Relaxed point defects in Bi (R-3m)

Each is one defect in a periodic cell, named by the atoms that it adds and removes. Nearby atoms may have rearranged, and its site needn't be the most stable one. Unless it was free, the lattice is the bulk crystal's, which may come from another functional.

One Bi vacancy (Bi49), relaxed in r2SCAN:
49
Lattice="0 0 -12.4221 11.3264 6.5393 -4.1407 11.3264 -6.5393 4.1407" pbc="T T T"
Bi 9.085 2.611 -13.752
Bi 13.568 2.611 -13.752
Bi 4.361 2.518 -13.528
Bi 2.22 1.281 -11.201
Bi 6.848 1.316 -11.175
Bi 11.326 1.33 -11.163
Bi 15.805 1.316 -11.175
Bi 9.086 5.246 -11.206
Bi 4.523 0.023 -9.611
Bi 18.13 0.023 -9.611
Bi 11.326 3.941 -9.553
Bi 6.847 3.953 -9.582
Bi 11.326 -3.893 -9.505
Bi 9.086 0.006 -9.533
Bi 13.567 0.006 -9.533
Bi 6.965 -4.021 -9.388
Bi 9.107 -5.258 -7.06
Bi 2.24 -1.293 -7.066
Bi 6.763 -1.266 -7.034
Bi 15.89 -1.266 -7.034
Bi 4.511 2.605 -7.022
Bi 9.058 2.623 -6.996
Bi 13.595 2.623 -6.996
Bi 11.326 -1.22 -6.938
Bi 9.045 -2.634 -5.47
Bi 13.608 -2.634 -5.47
Bi 4.48 -2.586 -5.442
Bi 2.25 1.299 -5.413
Bi 6.779 1.326 -5.393
Bi 15.874 1.326 -5.393
Bi 9.035 5.216 -5.364
Bi 11.326 1.503 -5.247
Bi 11.326 -3.952 -2.925
Bi 6.815 -3.935 -2.881
Bi 4.526 -0.006 -2.855
Bi 9.042 -0.049 -2.893
Bi 13.611 -0.049 -2.893
Bi 18.127 -0.006 -2.855
Bi 11.326 3.976 -2.92
Bi 0 0 -2.806
Bi 6.72 3.88 -2.797
Bi 9.077 -5.24 -1.272
Bi 11.326 -1.367 -1.301
Bi 6.788 -1.332 -1.252
Bi 15.865 -1.332 -1.252
Bi 2.292 -1.323 -1.223
Bi 4.607 -2.66 1.344
Bi 9.069 -2.616 1.285
Bi 13.584 -2.616 1.285
